Relaxed structures from a DFT study of the reaction B2H6 → H* + B2H5* (dissociative adsorption) on bare W(110)

They can include metastable forms and reference structures, such as a clean host or a free molecule. Learned potentials proposed many of the starting structures, and made any amorphous part.

A slab (B2H6W64), relaxed in r2SCAN+rVV10 with the first 32 atoms held:
72
Lattice="10.9511 0 0 -3.6504 10.3248 0 0 0 25" pbc="T T F"
W 0.913 1.291 6
W 3.65 1.291 6
W 6.388 1.291 6
W 9.126 1.291 6
W 0 3.872 6
W 2.738 3.872 6
W 5.475 3.872 6
W 8.213 3.872 6
W -0.913 6.453 6
W 1.825 6.453 6
W 4.563 6.453 6
W 7.301 6.453 6
W -1.825 9.034 6
W 0.913 9.034 6
W 3.65 9.034 6
W 6.388 9.034 6
W 0 0 8.235
W 2.738 0 8.235
W 5.476 0 8.235
W 8.213 0 8.235
W -0.913 2.581 8.235
W 1.825 2.581 8.235
W 4.563 2.581 8.235
W 7.301 2.581 8.235
W -1.825 5.162 8.235
W 0.913 5.162 8.235
W 3.65 5.162 8.235
W 6.388 5.162 8.235
W -2.738 7.744 8.235
W 0 7.744 8.235
W 2.738 7.744 8.235
W 5.475 7.744 8.235
W 0.907 1.293 10.479
W 3.646 1.275 10.458
W 6.377 1.295 10.486
W 9.123 1.291 10.48
W -0.003 3.875 10.475
W 2.743 3.857 10.475
W 5.47 3.887 10.474
W 8.216 3.868 10.475
W 1.836 6.449 10.486
W -0.91 6.453 10.48
W 4.567 6.468 10.459
W 7.307 6.451 10.479
W -1.826 9.032 10.483
W 0.918 9.031 10.478
W 3.645 9.038 10.478
W 6.389 9.037 10.484
W 8.215 0.004 12.643
W 1.796 2.57 12.621
W 7.317 2.583 12.64
W 10.033 2.579 12.645
W -1.819 5.166 12.646
W 0.898 5.161 12.641
W 6.417 5.173 12.621
W -2.739 7.745 12.648
W -0.001 7.741 12.643
W 5.47 7.745 12.626
W 2.727 7.752 12.65
W -3.65 10.323 12.647
W -0.906 10.323 12.626
W 1.835 10.317 12.65
W 4.568 2.59 12.708
W 3.645 5.154 12.708
H 4.768 2.613 14.488
H 3.456 5.128 14.491
B 4.11 3.872 14.591
H 3.217 3.458 15.556
H 5.007 4.283 15.554
B 4.114 3.868 16.392
H 4.544 2.907 16.945
H 3.685 4.825 16.953

A slab (B2H6W64), relaxed in r2SCAN+rVV10 with the first 32 atoms held:
72
Lattice="10.9511 0 0 -3.6504 10.3248 0 0 0 25" pbc="T T F"
W 0.913 1.291 6
W 3.65 1.291 6
W 6.388 1.291 6
W 9.126 1.291 6
W 0 3.872 6
W 2.738 3.872 6
W 5.475 3.872 6
W 8.213 3.872 6
W -0.913 6.453 6
W 1.825 6.453 6
W 4.563 6.453 6
W 7.301 6.453 6
W -1.825 9.034 6
W 0.913 9.034 6
W 3.65 9.034 6
W 6.388 9.034 6
W 0 0 8.235
W 2.738 0 8.235
W 5.476 0 8.235
W 8.213 0 8.235
W -0.913 2.581 8.235
W 1.825 2.581 8.235
W 4.563 2.581 8.235
W 7.301 2.581 8.235
W -1.825 5.162 8.235
W 0.913 5.162 8.235
W 3.65 5.162 8.235
W 6.388 5.162 8.235
W -2.738 7.744 8.235
W 0 7.744 8.235
W 2.738 7.744 8.235
W 5.475 7.744 8.235
W 0.909 1.294 10.481
W 3.641 1.276 10.458
W 6.382 1.294 10.487
W 9.124 1.292 10.475
W 0 3.872 10.475
W 2.743 3.867 10.487
W 5.476 3.872 10.456
W 8.209 3.876 10.486
W -0.909 6.45 10.48
W 4.569 6.449 10.487
W 1.827 6.452 10.475
W 7.311 6.467 10.458
W -1.825 9.034 10.483
W 0.917 9.032 10.48
W 3.65 9.034 10.475
W 6.383 9.036 10.481
W 0 0 12.636
W 2.745 0.01 12.628
W 5.488 0.001 12.641
W 8.214 0.004 12.647
W 1.821 2.593 12.64
W 7.336 2.557 12.649
W 10.036 2.579 12.647
W -1.821 5.151 12.641
W 0.914 5.165 12.647
W 3.617 5.186 12.649
W 0.001 7.743 12.635
W 2.736 7.742 12.647
W 5.463 7.744 12.641
W 8.206 7.733 12.628
W 4.587 2.613 12.705
W 6.367 5.129 12.705
H 4.614 2.722 14.474
B 5.356 3.958 14.462
H 6.272 5.066 14.475
H 4.462 4.59 15.342
H 6.058 3.459 15.594
B 5.179 4.082 16.288
H 4.506 3.267 16.836
H 5.723 4.988 16.837

A slab (B2H6W64), relaxed in r2SCAN+rVV10 with the first 32 atoms held:
72
Lattice="10.9511 0 0 -3.6504 10.3248 0 0 0 25" pbc="T T F"
W 0.913 1.291 6
W 3.65 1.291 6
W 6.388 1.291 6
W 9.126 1.291 6
W 0 3.872 6
W 2.738 3.872 6
W 5.476 3.872 6
W 8.213 3.872 6
W -0.913 6.453 6
W 1.825 6.453 6
W 4.563 6.453 6
W 7.301 6.453 6
W -1.825 9.034 6
W 0.913 9.034 6
W 3.65 9.034 6
W 6.388 9.034 6
W 0 0 8.235
W 2.738 0 8.235
W 5.476 0 8.235
W 8.213 0 8.235
W -0.913 2.581 8.235
W 1.825 2.581 8.235
W 4.563 2.581 8.235
W 7.301 2.581 8.235
W -1.825 5.162 8.235
W 0.913 5.162 8.235
W 3.65 5.162 8.235
W 6.388 5.162 8.235
W -2.738 7.744 8.235
W 0 7.744 8.235
W 2.738 7.744 8.235
W 5.476 7.744 8.235
W 0.91 1.294 10.475
W 3.656 1.276 10.475
W 6.383 1.306 10.475
W 9.128 1.287 10.475
W 0.003 3.871 10.48
W 2.749 3.867 10.486
W 5.479 3.887 10.458
W 8.22 3.87 10.479
W 1.83 6.449 10.478
W -0.913 6.451 10.483
W 4.558 6.457 10.478
W 7.302 6.455 10.483
W -1.831 9.036 10.479
W 0.909 9.019 10.459
W 3.639 9.038 10.486
W 6.386 9.035 10.48
W 8.229 0.002 12.641
W -0.907 2.583 12.646
W 1.809 2.58 12.641
W 7.329 2.593 12.621
W -1.826 5.164 12.647
W 0.911 5.159 12.643
W 3.639 5.171 12.649
W 6.382 5.163 12.627
W -2.737 7.742 12.647
W 0.006 7.742 12.627
W 2.749 7.736 12.65
W 5.478 7.745 12.643
W -0.941 10.313 12.621
W 7.295 10.322 12.645
W 5.481 0.009 12.708
W 4.557 2.572 12.708
H 5.68 0.031 14.489
H 4.352 2.542 14.489
B 5.003 1.283 14.591
H 4.101 0.861 15.541
H 5.888 1.693 15.567
B 4.985 1.273 16.391
H 5.411 0.312 16.947
H 4.544 2.226 16.949

A slab (B2H6W64), relaxed in r2SCAN+rVV10 with the first 32 atoms held:
72
Lattice="10.9511 0 0 -3.6504 10.3248 0 0 0 25" pbc="T T F"
W 0.913 1.291 6
W 3.65 1.291 6
W 6.388 1.291 6
W 9.126 1.291 6
W 0 3.872 6
W 2.738 3.872 6
W 5.475 3.872 6
W 8.213 3.872 6
W -0.913 6.453 6
W 1.825 6.453 6
W 4.563 6.453 6
W 7.301 6.453 6
W -1.825 9.034 6
W 0.913 9.034 6
W 3.65 9.034 6
W 6.388 9.034 6
W 0 0 8.235
W 2.738 0 8.235
W 5.476 0 8.235
W 8.213 0 8.235
W -0.913 2.581 8.235
W 1.825 2.581 8.235
W 4.563 2.581 8.235
W 7.301 2.581 8.235
W -1.825 5.162 8.235
W 0.913 5.162 8.235
W 3.65 5.162 8.235
W 6.388 5.162 8.235
W -2.738 7.744 8.235
W 0 7.744 8.235
W 2.738 7.744 8.235
W 5.475 7.744 8.235
W 0.911 1.286 10.481
W 3.646 1.29 10.482
W 6.384 1.294 10.482
W 9.125 1.289 10.475
W 0.001 3.87 10.479
W 2.748 3.868 10.489
W 5.487 3.881 10.463
W 8.216 3.871 10.477
W -0.913 6.452 10.478
W 1.823 6.45 10.476
W 4.565 6.454 10.479
W 7.302 6.455 10.483
W -1.826 9.03 10.477
W 0.911 9.033 10.48
W 3.65 9.033 10.476
W 6.386 9.033 10.483
W -0.005 0.013 12.638
W 7.304 2.568 12.639
W 10.033 2.584 12.637
W -1.82 5.163 12.639
W 0.904 5.159 12.65
W 3.659 5.166 12.65
W 6.385 5.15 12.632
W -2.732 7.749 12.643
W 0.006 7.737 12.64
W 2.73 7.744 12.638
W 5.476 7.733 12.639
W 1.844 10.292 12.64
W 4.561 10.322 12.642
W 1.815 2.548 12.693
W 4.583 2.548 12.698
W -0.912 10.317 12.67
H 2.17 4.284 13.751
B 3.288 1.691 14.367
H 4.432 2.251 14.573
H 3.297 0.497 15.017
H 2.509 2.28 15.334
B 2.745 1.189 16.011
H 1.674 0.694 16.152
H 3.535 1.336 16.888

A slab (B2H6W64), relaxed in r2SCAN+rVV10 with the first 32 atoms held:
72
Lattice="10.9511 0 0 -3.6504 10.3248 0 0 0 25" pbc="T T F"
W 0.913 1.291 6
W 3.65 1.291 6
W 6.388 1.291 6
W 9.126 1.291 6
W 0 3.872 6
W 2.738 3.872 6
W 5.475 3.872 6
W 8.213 3.872 6
W -0.913 6.453 6
W 1.825 6.453 6
W 4.563 6.453 6
W 7.301 6.453 6
W -1.825 9.034 6
W 0.913 9.034 6
W 3.65 9.034 6
W 6.388 9.034 6
W 0 0 8.235
W 2.738 0 8.235
W 5.476 0 8.235
W 8.213 0 8.235
W -0.913 2.581 8.235
W 1.825 2.581 8.235
W 4.563 2.581 8.235
W 7.301 2.581 8.235
W -1.825 5.162 8.235
W 0.913 5.162 8.235
W 3.65 5.162 8.235
W 6.388 5.162 8.235
W -2.738 7.744 8.235
W 0 7.744 8.235
W 2.738 7.744 8.235
W 5.475 7.744 8.235
W 0.902 1.281 10.46
W 3.638 1.294 10.482
W 6.387 1.294 10.479
W 9.125 1.291 10.477
W 0.004 3.865 10.481
W 2.743 3.873 10.481
W 5.478 3.876 10.484
W 8.215 3.871 10.475
W -0.912 6.453 10.476
W 1.825 6.453 10.481
W 4.561 6.458 10.479
W 7.301 6.457 10.48
W -1.823 9.031 10.483
W 0.913 9.036 10.475
W 3.65 9.036 10.479
W 6.386 9.032 10.483
W 0.002 0.005 12.631
W 2.754 0.003 12.631
W 5.478 0.007 12.637
W 8.212 0.003 12.64
W -0.916 2.589 12.636
W -1.816 5.156 12.636
W 0.887 5.191 12.636
W 0 7.748 12.643
W 5.465 7.737 12.644
W 8.205 7.742 12.637
W 2.731 7.751 12.643
W 1.834 2.6 12.702
W 4.557 2.595 12.696
W 7.31 2.572 12.651
W 3.631 5.193 12.672
W 6.393 5.171 12.651
H 6.048 3.473 13.754
B 3.112 3.45 14.364
H 1.944 2.944 14.576
H 3.097 4.729 14.9
H 3.826 2.957 15.415
B 3.631 4.129 15.958
H 4.729 4.569 16.077
H 2.817 4.122 16.825

A slab (B2H6W64), relaxed in r2SCAN+rVV10 with the first 32 atoms held:
72
Lattice="10.9511 0 0 -3.6504 10.3248 0 0 0 25" pbc="T T F"
W 0.913 1.291 6
W 3.65 1.291 6
W 6.388 1.291 6
W 9.126 1.291 6
W 0 3.872 6
W 2.738 3.872 6
W 5.475 3.872 6
W 8.213 3.872 6
W -0.913 6.453 6
W 1.825 6.453 6
W 4.563 6.453 6
W 7.301 6.453 6
W -1.825 9.034 6
W 0.913 9.034 6
W 3.65 9.034 6
W 6.388 9.034 6
W 0 0 8.235
W 2.738 0 8.235
W 5.476 0 8.235
W 8.213 0 8.235
W -0.913 2.581 8.235
W 1.825 2.581 8.235
W 4.563 2.581 8.235
W 7.301 2.581 8.235
W -1.825 5.162 8.235
W 0.913 5.162 8.235
W 3.65 5.162 8.235
W 6.388 5.162 8.235
W -2.738 7.744 8.235
W 0 7.744 8.235
W 2.738 7.744 8.235
W 5.475 7.744 8.235
W 0.901 1.282 10.462
W 3.639 1.294 10.489
W 6.386 1.293 10.478
W 9.123 1.292 10.476
W 0.004 3.869 10.481
W 2.743 3.874 10.481
W 5.477 3.876 10.481
W 8.214 3.873 10.474
W -0.912 6.454 10.476
W 1.828 6.454 10.48
W 4.564 6.457 10.476
W 7.303 6.454 10.482
W -1.827 9.033 10.478
W 0.914 9.037 10.476
W 3.652 9.035 10.477
W 6.387 9.033 10.481
W 0.004 0.013 12.63
W 5.484 0.004 12.649
W 8.207 0 12.638
W -0.916 2.595 12.638
W 7.308 2.579 12.636
W 6.393 5.149 12.638
W -1.822 5.166 12.642
W 0.897 5.195 12.641
W 0.008 7.743 12.637
W 2.733 7.749 12.641
W 5.467 7.735 12.642
W -2.739 7.754 12.638
W -0.922 10.322 12.648
W 1.804 2.614 12.696
W 4.574 2.618 12.692
W 3.65 5.169 12.671
H 4.215 0.877 13.748
B 3.093 3.465 14.373
H 1.951 2.892 14.569
H 3.075 4.619 15.083
H 3.889 2.835 15.309
B 3.632 3.883 16.038
H 4.694 4.39 16.209
H 2.845 3.673 16.906

A slab (B2H6W64), relaxed in r2SCAN+rVV10 with the first 32 atoms held:
72
Lattice="10.9511 0 0 -3.6504 10.3248 0 0 0 25" pbc="T T F"
W 0.913 1.291 6
W 3.65 1.291 6
W 6.388 1.291 6
W 9.126 1.291 6
W 0 3.872 6
W 2.738 3.872 6
W 5.476 3.872 6
W 8.213 3.872 6
W -0.913 6.453 6
W 1.825 6.453 6
W 4.563 6.453 6
W 7.301 6.453 6
W -1.825 9.034 6
W 0.913 9.034 6
W 3.65 9.034 6
W 6.388 9.034 6
W 0 0 8.235
W 2.738 0 8.235
W 5.476 0 8.235
W 8.213 0 8.235
W -0.913 2.581 8.235
W 1.825 2.581 8.235
W 4.563 2.581 8.235
W 7.301 2.581 8.235
W -1.825 5.162 8.235
W 0.913 5.162 8.235
W 3.65 5.162 8.235
W 6.388 5.162 8.235
W -2.738 7.744 8.235
W 0 7.744 8.235
W 2.738 7.744 8.235
W 5.476 7.744 8.235
W 0.911 1.291 10.475
W 3.648 1.286 10.484
W 6.383 1.29 10.481
W 9.122 1.297 10.48
W 0.001 3.871 10.477
W 2.739 3.868 10.478
W 5.488 3.869 10.481
W 8.224 3.881 10.46
W -0.911 6.456 10.482
W 1.825 6.451 10.479
W 4.563 6.451 10.475
W 7.299 6.456 10.482
W -1.825 9.03 10.48
W 0.915 9.029 10.479
W 3.65 9.034 10.481
W 6.388 9.034 10.475
W 10.942 0.006 12.636
W -0.909 2.573 12.636
W 1.815 2.591 12.65
W 0.914 5.16 12.639
W 3.648 5.156 12.636
W 6.372 5.158 12.63
W 9.124 5.158 12.63
W -2.73 7.745 12.636
W 2.745 7.738 12.644
W 5.476 7.738 12.642
W 0.011 7.751 12.644
W 4.587 10.295 12.636
W 4.569 2.568 12.697
W 7.293 2.563 12.7
W -0.916 10.316 12.651
W 1.845 10.296 12.672
H 3.077 1.692 13.755
B 6.014 1.718 14.369
H 7.182 2.227 14.574
H 6.031 0.454 14.927
H 5.293 2.232 15.405
B 5.501 1.075 15.975
H 4.408 0.626 16.106
H 6.317 1.11 16.84
